Relaxed structures from a DFT study of interstitial Si inside the layer in free-standing monolayer MoSi2N4

They can include metastable forms and reference structures, such as a clean host or a free molecule. Learned potentials proposed many of the starting structures, and made any amorphous part.

A slab (Mo36N144Si73, charge -1, net moment 1 μB), relaxed in r2SCAN+rVV10:
253
Lattice="17.3378 0 0 -8.6689 15.015 0 0 0 23" pbc="T T F"
N 1.439 0.839 7.633
N 4.328 0.837 7.621
N 7.218 0.835 7.612
N 10.109 0.835 7.606
N 13.003 0.834 7.625
N 15.892 0.834 7.647
N -0.001 3.342 7.617
N 2.886 3.339 7.623
N 5.776 3.338 7.616
N 8.665 3.339 7.61
N 11.555 3.34 7.606
N 14.447 3.339 7.618
N -1.447 5.843 7.614
N 1.443 5.841 7.621
N 4.333 5.84 7.619
N 7.221 5.842 7.616
N 10.11 5.844 7.612
N 13.001 5.846 7.605
N -2.892 8.345 7.609
N -0.002 8.343 7.613
N 2.888 8.342 7.621
N 5.776 8.344 7.623
N 8.663 8.346 7.621
N 11.556 8.345 7.609
N -4.336 10.845 7.609
N -1.449 10.844 7.609
N 1.441 10.844 7.614
N 4.329 10.843 7.617
N 7.217 10.847 7.633
N 10.113 10.845 7.604
N -5.78 13.347 7.604
N -2.894 13.347 7.609
N -0.007 13.345 7.605
N 2.887 13.346 7.618
N 5.779 13.348 7.647
N 8.659 13.352 7.643
Si -0.005 1.676 8.141
Si 2.883 1.671 8.131
Si 5.775 1.669 8.119
Si 8.666 1.669 8.113
Si 11.556 1.67 8.114
Si 14.447 1.671 8.136
Si -1.446 4.174 8.12
Si 1.441 4.172 8.127
Si 4.331 4.172 8.122
Si 7.222 4.172 8.117
Si 10.112 4.173 8.113
Si 13.001 4.176 8.108
Si -2.892 6.677 8.113
Si -0.002 6.676 8.119
Si 2.888 6.675 8.123
Si 5.777 6.675 8.122
Si 8.666 6.677 8.119
Si 11.557 6.677 8.112
Si -4.336 9.178 8.112
Si -1.447 9.177 8.114
Si 1.442 9.177 8.119
Si 4.331 9.179 8.127
Si 7.218 9.18 8.131
Si 10.112 9.179 8.113
Si -5.782 11.68 8.108
Si -2.892 11.679 8.112
Si -0.004 11.678 8.113
Si 2.886 11.678 8.12
Si 5.77 11.679 8.141
Si 8.668 11.68 8.123
Si -7.226 14.181 8.123
Si -4.339 14.181 8.113
Si -1.449 14.181 8.112
Si 1.44 14.181 8.108
Si 4.332 14.181 8.136
Si 7.218 14.185 8.18
N 8.662 1.67 9.844
N 11.545 1.676 9.84
N 7.222 4.172 9.848
N 10.108 4.176 9.844
N 12.996 4.193 9.837
N -2.89 6.683 9.844
N -0.001 6.68 9.85
N 11.557 6.681 9.844
N -4.334 9.177 9.845
N -1.447 9.177 9.846
N 1.439 9.173 9.85
N 10.118 9.171 9.846
N -5.774 11.675 9.843
N -2.891 11.677 9.845
N -0.009 11.674 9.844
N 8.704 11.66 9.846
N -7.191 14.16 9.846
N -4.328 14.18 9.846
N -1.452 14.178 9.844
N 1.422 14.176 9.837
N -0.011 1.72 9.868
N 2.884 1.676 9.863
N 5.776 1.669 9.85
N 14.448 1.687 9.863
N -1.441 4.186 9.851
N 1.445 4.174 9.86
N 4.334 4.171 9.853
N 2.889 6.674 9.853
N 5.779 6.674 9.853
N 8.666 6.676 9.85
N 4.332 9.174 9.86
N 7.214 9.177 9.863
N 2.878 11.667 9.851
N 5.729 11.662 9.869
N 4.319 14.172 9.863
N 7.208 14.19 9.911
Mo 0.054 0.044 11.089
Mo 2.908 0.001 11.093
Mo 5.781 -0.001 11.094
Mo 8.657 -0.001 11.088
Mo -1.449 2.536 11.111
Mo 1.438 2.517 11.125
Mo 4.335 2.505 11.099
Mo 7.223 2.503 11.091
Mo 10.107 2.506 11.089
Mo 12.987 2.539 11.078
Mo -2.891 5.02 11.09
Mo 0.002 5.018 11.099
Mo 2.891 5.008 11.099
Mo 5.78 5.005 11.095
Mo 8.668 5.006 11.091
Mo 11.553 5.016 11.088
Mo -4.334 7.511 11.092
Mo -1.446 7.513 11.094
Mo 1.442 7.509 11.097
Mo 4.333 7.505 11.099
Mo 7.222 7.506 11.099
Mo 10.116 7.507 11.094
Mo -5.775 10.008 11.092
Mo -2.89 10.01 11.092
Mo -0.005 10.009 11.094
Mo 2.879 10.002 11.099
Mo 5.763 10.009 11.125
Mo 8.677 9.994 11.093
Mo 7.214 12.444 11.089
Mo -7.211 12.505 11.087
Mo -4.33 12.51 11.092
Mo -1.448 12.511 11.092
Mo 1.432 12.506 11.09
Mo 4.304 12.5 11.111
Mo 2.85 15.011 11.078
Mo 14.386 0.036 11.17
N 2.897 1.67 12.348
N 5.782 1.668 12.338
N 8.665 1.668 12.332
N 11.551 1.673 12.334
N 14.4 1.808 12.301
N -1.44 4.197 12.343
N 1.45 4.188 12.348
N 4.339 4.172 12.342
N 7.226 4.17 12.337
N 10.112 4.174 12.332
N 12.994 4.19 12.327
N -2.891 6.681 12.338
N -0.001 6.681 12.344
N 2.89 6.673 12.341
N 5.78 6.669 12.342
N 8.671 6.671 12.338
N 11.56 6.676 12.338
N -4.333 9.177 12.338
N -1.448 9.178 12.34
N 1.437 9.173 12.344
N 4.322 9.163 12.348
N 7.226 9.169 12.348
N 10.121 9.172 12.343
N 8.689 11.642 12.334
N -5.775 11.676 12.336
N -2.89 11.677 12.338
N -0.007 11.675 12.338
N 2.87 11.661 12.343
N -7.182 14.182 12.334
N -4.327 14.176 12.343
N -1.447 14.178 12.338
N 1.424 14.18 12.327
N 4.19 14.153 12.3
N -0.03 1.69 12.424
N 5.746 11.694 12.424
Si 7.52 14.01 12.799
N 6.156 14.797 13.312
Si 14.528 1.483 14.048
Si 4.534 14.204 14.048
Si 2.908 1.677 14.078
Si 5.793 1.665 14.071
Si 8.686 1.659 14.066
Si 11.582 1.655 14.087
Si 13.039 4.128 14.069
Si -1.453 4.152 14.087
Si 1.45 4.184 14.08
Si 4.343 4.171 14.074
Si 7.236 4.164 14.07
Si 10.131 4.161 14.066
Si -2.887 6.664 14.074
Si -0.003 6.672 14.079
Si 2.89 6.673 14.075
Si 5.784 6.666 14.074
Si 8.679 6.663 14.071
Si 11.572 6.658 14.073
Si -4.332 9.173 14.071
Si -1.444 9.176 14.074
Si 1.444 9.179 14.079
Si 4.326 9.165 14.08
Si 7.225 9.155 14.078
Si 10.118 9.168 14.075
Si 8.647 11.639 14.05
Si -5.779 11.678 14.066
Si -2.885 11.678 14.071
Si 0.009 11.681 14.074
Si 2.901 11.695 14.087
Si -7.201 14.219 14.05
Si -4.325 14.181 14.075
Si -1.425 14.177 14.073
Si 1.499 14.171 14.069
Si -0.001 1.681 14.208
Si 5.768 11.673 14.208
N 8.557 13.411 14.423
N 14.47 3.28 14.536
N 2.95 13.356 14.536
N 1.479 0.835 14.607
N 4.348 0.833 14.577
N 7.234 0.831 14.57
N 10.12 0.827 14.562
N 12.986 0.844 14.616
N 2.899 3.343 14.577
N 5.788 3.334 14.572
N 8.679 3.331 14.566
N 11.568 3.335 14.562
N 0.022 3.376 14.6
N -1.445 5.838 14.576
N 1.449 5.849 14.579
N 4.338 5.837 14.575
N 7.231 5.833 14.572
N 10.122 5.832 14.57
N 13.014 5.819 14.566
N -2.89 8.34 14.572
N -0.003 8.343 14.577
N 2.883 8.333 14.579
N 5.779 8.33 14.577
N 8.677 8.33 14.577
N 11.564 8.336 14.574
N -4.336 10.845 14.571
N -1.443 10.845 14.572
N 1.446 10.845 14.576
N 4.312 10.806 14.6
N 7.241 10.814 14.606
N 10.108 10.852 14.578
N -5.789 13.347 14.578
N -2.882 13.345 14.574
N 0.022 13.347 14.566
N 15.997 0.966 15.045
N 5.717 13.191 15.045
Si 7.162 14.217 15.396

A slab (Mo36N144Si73, charge -1, net moment 1 μB), relaxed in HSE06:
253
Lattice="17.2989 0 0 -8.6494 14.9813 0 0 0 23" pbc="T T F"
N 15.834 0.841 7.948
N 1.506 0.87 7.898
N 0.005 3.383 7.936
N -5.717 13.295 7.937
N 5.683 13.269 7.881
N 8.645 13.293 7.948
N 4.348 0.832 8.06
N 7.216 0.833 8.072
N 10.091 0.831 8.072
N 12.968 0.826 8.061
N 2.894 3.349 8.06
N 5.771 3.332 8.074
N 8.653 3.331 8.071
N 11.536 3.328 8.073
N 14.417 3.335 8.062
N -1.444 5.839 8.062
N 1.444 5.842 8.063
N 4.329 5.833 8.072
N 7.211 5.829 8.071
N 10.092 5.827 8.071
N 12.974 5.826 8.072
N -2.885 8.322 8.07
N -0.003 8.325 8.065
N 2.879 8.321 8.069
N 5.765 8.324 8.072
N 8.649 8.326 8.073
N 11.532 8.323 8.072
N -4.315 10.811 8.062
N -1.441 10.816 8.065
N 1.43 10.813 8.064
N 4.301 10.802 8.058
N 7.199 10.818 8.061
N 10.096 10.818 8.062
N -2.868 13.311 8.063
N -0.004 13.314 8.069
N 2.856 13.305 8.058
Si 0.028 1.689 8.425
Si 7.138 14.109 8.381
Si -7.173 14.161 8.426
Si 2.901 1.675 8.528
Si 14.418 1.662 8.544
Si -1.428 4.166 8.543
Si 1.436 4.17 8.544
Si 5.742 11.649 8.533
Si -5.756 11.662 8.543
Si 8.648 11.656 8.544
Si -4.32 14.14 8.545
Si 4.31 14.129 8.533
Si 5.775 1.665 8.574
Si 8.653 1.665 8.574
Si 11.535 1.66 8.574
Si 4.329 4.169 8.574
Si 7.212 4.164 8.573
Si 10.095 4.162 8.573
Si 12.98 4.16 8.574
Si -2.882 6.659 8.572
Si -0.001 6.662 8.568
Si 2.883 6.66 8.572
Si 5.769 6.662 8.574
Si 8.652 6.662 8.573
Si 11.534 6.659 8.573
Si 4.318 9.15 8.573
Si -4.324 9.155 8.572
Si -1.444 9.154 8.569
Si 1.437 9.153 8.569
Si 7.205 9.16 8.574
Si 10.093 9.161 8.574
Si -2.881 11.649 8.568
Si -0.005 11.65 8.569
Si 2.869 11.644 8.565
Si -1.44 14.148 8.572
Si 1.433 14.146 8.573
N 0.001 1.899 10.138
N -7.005 14.033 10.139
N 6.912 13.978 10.085
N 2.892 1.669 10.279
N 5.772 1.664 10.306
N 8.652 1.666 10.306
N 11.536 1.661 10.306
N 14.42 1.66 10.288
N -1.437 4.176 10.285
N 1.445 4.177 10.288
N 4.327 4.167 10.306
N 7.211 4.164 10.305
N 10.095 4.162 10.305
N 12.98 4.159 10.306
N -2.883 6.66 10.305
N -0.001 6.663 10.302
N 2.884 6.66 10.305
N 5.769 6.66 10.306
N 8.651 6.662 10.305
N 11.533 6.659 10.305
N -4.324 9.155 10.305
N -1.442 9.155 10.302
N 1.438 9.154 10.302
N 4.319 9.151 10.305
N 7.207 9.16 10.306
N 10.091 9.161 10.306
N -5.752 11.649 10.285
N -2.88 11.65 10.302
N -0.003 11.65 10.302
N 2.871 11.645 10.299
N 5.739 11.636 10.28
N 8.648 11.658 10.289
N -4.31 14.144 10.288
N -1.44 14.149 10.305
N 1.435 14.147 10.305
N 4.297 14.133 10.28
Mo 8.573 14.938 10.375
Mo 2.898 0.014 11.52
Mo 8.649 0 11.535
Mo -1.435 2.511 11.522
Mo 1.461 2.502 11.52
Mo 4.325 2.497 11.531
Mo 7.21 2.498 11.535
Mo 10.096 2.496 11.535
Mo 12.984 2.49 11.533
Mo -2.873 4.993 11.533
Mo 0 4.996 11.531
Mo 2.877 4.997 11.533
Mo 5.768 4.996 11.535
Mo 8.653 4.996 11.536
Mo 11.537 4.992 11.535
Mo -4.324 7.491 11.535
Mo -1.442 7.492 11.534
Mo 1.441 7.492 11.534
Mo 4.324 7.49 11.535
Mo 7.209 7.496 11.535
Mo 10.092 7.495 11.535
Mo -5.762 9.997 11.533
Mo -2.882 9.987 11.534
Mo -0.002 9.986 11.534
Mo 2.877 9.984 11.534
Mo 5.757 9.992 11.532
Mo 8.648 10 11.533
Mo -7.193 12.483 11.522
Mo -4.323 12.483 11.531
Mo -1.441 12.483 11.534
Mo 1.435 12.481 11.534
Mo 4.311 12.477 11.53
Mo 7.183 12.476 11.512
Mo -2.884 14.975 11.533
Mo 2.882 14.971 11.532
Mo 5.747 14.964 11.512
Si 0.006 0.003 12.514
N 2.887 1.667 12.766
N 5.768 1.663 12.762
N 8.652 1.666 12.765
N 11.538 1.659 12.762
N 14.426 1.653 12.761
N -1.432 4.161 12.773
N 1.437 4.16 12.769
N 4.324 4.164 12.762
N 7.21 4.163 12.766
N 10.095 4.161 12.766
N 12.981 4.158 12.762
N -2.882 6.659 12.764
N -0.001 6.661 12.765
N 2.883 6.66 12.764
N 5.769 6.66 12.765
N 8.651 6.662 12.766
N 11.533 6.659 12.765
N -4.324 9.156 12.764
N -1.442 9.155 12.767
N 1.438 9.154 12.767
N 4.321 9.154 12.764
N 7.206 9.163 12.762
N 10.091 9.163 12.762
N -0.003 11.65 12.767
N 2.874 11.647 12.766
N -5.762 11.661 12.773
N -2.881 11.65 12.765
N 5.755 11.657 12.771
N 8.645 11.667 12.761
N -4.328 14.146 12.769
N -1.441 14.148 12.764
N 1.438 14.146 12.764
N 4.323 14.136 12.77
N 0.011 1.688 12.936
N -7.182 14.146 12.936
N 7.187 14.137 12.937
Si 2.883 1.665 14.504
Si 5.767 1.664 14.492
Si 8.651 1.665 14.496
Si 11.536 1.662 14.492
Si 14.422 1.66 14.495
Si -1.44 4.171 14.508
Si 1.441 4.172 14.504
Si 4.325 4.163 14.492
Si 7.209 4.162 14.497
Si 10.093 4.161 14.497
Si 12.978 4.159 14.492
Si -2.884 6.66 14.494
Si -0.001 6.663 14.496
Si 2.884 6.661 14.495
Si 5.768 6.66 14.496
Si 8.65 6.661 14.497
Si 11.533 6.658 14.496
Si -4.324 9.153 14.494
Si -1.442 9.155 14.498
Si 1.44 9.155 14.498
Si 4.322 9.153 14.495
Si 7.207 9.16 14.492
Si 10.091 9.16 14.492
Si -5.757 11.649 14.508
Si -2.88 11.65 14.496
Si 2.877 11.648 14.497
Si 5.755 11.648 14.506
Si -0.002 11.651 14.498
Si 8.649 11.659 14.495
Si -4.316 14.144 14.504
Si -1.439 14.149 14.495
Si 1.438 14.148 14.495
Si 4.316 14.141 14.506
Si 0.002 1.704 14.661
Si -7.173 14.132 14.662
Si 7.174 14.129 14.661
N 4.33 0.831 15
N 7.21 0.833 14.998
N 10.092 0.832 14.998
N 12.974 0.829 14.998
N 2.884 3.334 15
N 5.767 3.33 14.997
N 8.651 3.33 15.001
N 11.535 3.327 14.997
N 14.417 3.33 14.999
N -1.444 5.837 15.002
N 1.444 5.837 15
N 4.326 5.827 14.998
N 7.209 5.827 15.001
N 10.091 5.826 15
N 12.974 5.825 14.997
N -2.884 8.322 15
N -0.001 8.325 15.003
N 2.882 8.323 15
N 5.766 8.324 14.998
N 8.649 8.326 14.997
N 11.532 8.323 14.997
N -4.317 10.812 15.002
N -1.44 10.818 15.003
N 1.437 10.817 15.004
N 4.314 10.812 15.002
N 7.205 10.821 14.998
N 10.092 10.821 14.999
N -2.872 13.313 15
N -0.001 13.316 15
N 2.871 13.312 15.001
N 1.461 0.844 15.119
N 15.844 0.842 15.117
N 0.002 3.38 15.089
N -5.721 13.293 15.089
N 5.721 13.291 15.091
N 8.651 13.3 15.117

A slab (Mo36N144Si73, charge -1, net moment 1 μB), relaxed in HSE06:
253
Lattice="17.2989 0 0 -8.6494 14.9813 0 0 0 23" pbc="T T F"
N 1.435 0.838 7.646
N 4.317 0.836 7.634
N 7.202 0.833 7.625
N 10.086 0.833 7.618
N 12.973 0.833 7.638
N -0.002 3.335 7.63
N 2.879 3.331 7.636
N 5.762 3.331 7.629
N 8.645 3.332 7.623
N 11.529 3.333 7.618
N 14.414 3.332 7.631
N -1.444 5.83 7.626
N 1.44 5.828 7.634
N 4.322 5.827 7.632
N 7.204 5.829 7.629
N 10.087 5.831 7.625
N 12.971 5.833 7.618
N -2.886 8.327 7.622
N -0.003 8.325 7.626
N 2.881 8.324 7.634
N 5.762 8.325 7.636
N 8.643 8.328 7.634
N 11.53 8.327 7.622
N -4.327 10.821 7.622
N -1.446 10.82 7.622
N 1.437 10.82 7.627
N 4.319 10.819 7.63
N 7.2 10.823 7.646
N 10.089 10.821 7.616
N -5.768 13.318 7.616
N -2.888 13.317 7.622
N -0.007 13.315 7.618
N 2.88 13.316 7.631
N 15.856 0.832 7.661
N 5.766 13.318 7.661
N 8.639 13.323 7.658
Si 2.876 1.668 8.145
Si 5.761 1.666 8.133
Si 8.646 1.666 8.127
Si 11.529 1.667 8.128
Si -1.443 4.165 8.134
Si 1.437 4.163 8.141
Si 4.321 4.163 8.136
Si 7.205 4.163 8.131
Si 10.088 4.164 8.127
Si 12.971 4.167 8.122
Si -2.886 6.662 8.127
Si -0.003 6.661 8.133
Si 2.881 6.66 8.137
Si 5.763 6.661 8.136
Si 8.646 6.662 8.133
Si 11.53 6.662 8.126
Si -4.327 9.158 8.126
Si -1.445 9.157 8.128
Si 1.438 9.156 8.133
Si 4.321 9.158 8.141
Si 7.201 9.16 8.145
Si 10.088 9.159 8.127
Si -5.77 11.654 8.122
Si -2.887 11.653 8.126
Si -0.005 11.652 8.127
Si 2.879 11.652 8.135
Si 8.648 11.654 8.137
Si -7.21 14.15 8.137
Si -4.33 14.149 8.127
Si -1.446 14.149 8.126
Si 1.436 14.149 8.122
Si -0.006 1.673 8.156
Si 14.414 1.667 8.151
Si 5.756 11.653 8.156
Si 4.321 14.149 8.151
Si 7.2 14.153 8.198
N -0.011 1.718 9.883
N 2.877 1.673 9.877
N 5.762 1.666 9.864
N 8.642 1.667 9.857
N 11.518 1.673 9.854
N 14.415 1.685 9.877
N -1.438 4.177 9.865
N 1.442 4.165 9.874
N 4.324 4.162 9.867
N 7.205 4.163 9.862
N 10.085 4.167 9.857
N 12.967 4.185 9.85
N -2.884 6.668 9.858
N -0.001 6.665 9.864
N 2.882 6.659 9.867
N 5.765 6.659 9.867
N 8.646 6.661 9.864
N 11.531 6.666 9.858
N -4.325 9.157 9.859
N -1.445 9.157 9.86
N 1.435 9.153 9.864
N 4.322 9.153 9.874
N 7.197 9.156 9.877
N 10.094 9.15 9.86
N -5.762 11.649 9.857
N -0.009 11.648 9.858
N 2.872 11.641 9.865
N 5.714 11.635 9.883
N 8.685 11.633 9.859
N -2.885 11.651 9.859
N -7.174 14.127 9.859
N -4.319 14.148 9.86
N -1.449 14.147 9.858
N 1.418 14.144 9.85
N 4.306 14.14 9.877
N 7.189 14.16 9.927
Mo 0.055 0.044 11.088
Mo 2.901 0.001 11.093
Mo 5.767 -0.001 11.094
Mo 8.637 -0.001 11.088
Mo -1.447 2.53 11.112
Mo 1.434 2.513 11.126
Mo 4.324 2.5 11.1
Mo 7.206 2.498 11.092
Mo 10.084 2.501 11.09
Mo 12.957 2.534 11.078
Mo -2.885 5.009 11.091
Mo 0.002 5.007 11.099
Mo 2.884 4.997 11.099
Mo 5.767 4.994 11.096
Mo 8.648 4.995 11.092
Mo 11.527 5.005 11.088
Mo -4.325 7.495 11.092
Mo -1.444 7.496 11.094
Mo 1.439 7.492 11.098
Mo 4.322 7.488 11.099
Mo 7.205 7.489 11.1
Mo 10.093 7.49 11.094
Mo -5.763 9.985 11.092
Mo -2.884 9.988 11.092
Mo -0.006 9.987 11.094
Mo 2.872 9.979 11.099
Mo 5.749 9.986 11.126
Mo 8.657 9.971 11.093
Mo 7.197 12.415 11.088
Mo -7.196 12.477 11.087
Mo -4.321 12.482 11.092
Mo -1.445 12.483 11.092
Mo 1.428 12.478 11.091
Mo 4.293 12.472 11.112
Mo 2.843 14.977 11.078
Mo 14.348 0.039 11.173
N 2.89 1.666 12.335
N 5.769 1.664 12.325
N 8.645 1.665 12.319
N 11.524 1.669 12.321
N 14.366 1.802 12.288
N -1.437 4.188 12.33
N 1.446 4.18 12.336
N 4.328 4.163 12.329
N 7.209 4.161 12.324
N 10.089 4.165 12.319
N 12.964 4.18 12.314
N -2.885 6.666 12.325
N -0.002 6.667 12.331
N 2.883 6.658 12.329
N 5.767 6.654 12.329
N 8.651 6.656 12.326
N 11.534 6.661 12.325
N 4.311 9.142 12.336
N 7.21 9.148 12.335
N -4.324 9.157 12.325
N -1.445 9.157 12.327
N 1.433 9.153 12.331
N 10.098 9.151 12.33
N -0.008 11.649 12.325
N 2.862 11.635 12.33
N 8.667 11.616 12.321
N -5.763 11.65 12.323
N -2.884 11.651 12.325
N -4.318 14.145 12.33
N -1.444 14.146 12.325
N 1.42 14.148 12.314
N 4.181 14.124 12.288
N -7.168 14.151 12.321
N -0.029 1.686 12.409
N 5.734 11.667 12.41
Si 7.513 13.973 12.799
N 6.144 14.763 13.294
Si 14.496 1.478 14.034
Si 8.627 11.611 14.035
Si -7.184 14.189 14.035
Si 4.527 14.173 14.034
Si 2.902 1.674 14.064
Si 5.781 1.661 14.058
Si 8.667 1.655 14.053
Si 11.558 1.65 14.073
Si -1.451 4.142 14.073
Si 13.011 4.117 14.056
Si 1.447 4.174 14.067
Si 4.333 4.162 14.061
Si 7.22 4.154 14.057
Si 10.108 4.151 14.053
Si -2.881 6.649 14.06
Si 8.659 6.647 14.058
Si 11.546 6.642 14.059
Si -0.004 6.657 14.066
Si 2.883 6.659 14.062
Si 5.77 6.651 14.061
Si 4.316 9.145 14.067
Si 7.209 9.134 14.064
Si 10.096 9.147 14.062
Si -4.322 9.152 14.058
Si -1.441 9.155 14.061
Si 1.441 9.159 14.066
Si -5.766 11.652 14.052
Si -2.879 11.651 14.058
Si 0.01 11.655 14.06
Si 2.896 11.67 14.073
Si -4.315 14.149 14.062
Si -1.421 14.145 14.059
Si 1.498 14.14 14.055
Si -0.001 1.676 14.192
Si 5.756 11.647 14.192
N 8.531 13.385 14.401
N 14.438 3.269 14.523
N 2.947 13.327 14.523
N 1.476 0.833 14.594
N 4.338 0.831 14.565
N 7.219 0.829 14.558
N 10.098 0.825 14.551
N 12.959 0.841 14.604
N 2.893 3.335 14.565
N 5.775 3.326 14.56
N 8.66 3.323 14.554
N 11.542 3.326 14.551
N 0.022 3.367 14.587
N -1.442 5.824 14.564
N 1.446 5.836 14.567
N 4.328 5.824 14.563
N 7.215 5.82 14.56
N 10.099 5.818 14.558
N 12.985 5.805 14.554
N -2.883 8.321 14.56
N -0.003 8.324 14.565
N 2.876 8.314 14.567
N 5.766 8.312 14.565
N 8.657 8.311 14.565
N 11.538 8.316 14.562
N -4.327 10.821 14.559
N -1.44 10.821 14.56
N 1.443 10.821 14.564
N 4.303 10.782 14.588
N 7.224 10.79 14.594
N 10.085 10.829 14.565
N -5.777 13.318 14.565
N -2.875 13.315 14.562
N 0.024 13.318 14.554
N 15.96 0.963 15.029
N 5.704 13.162 15.03
Si 7.141 14.188 15.384
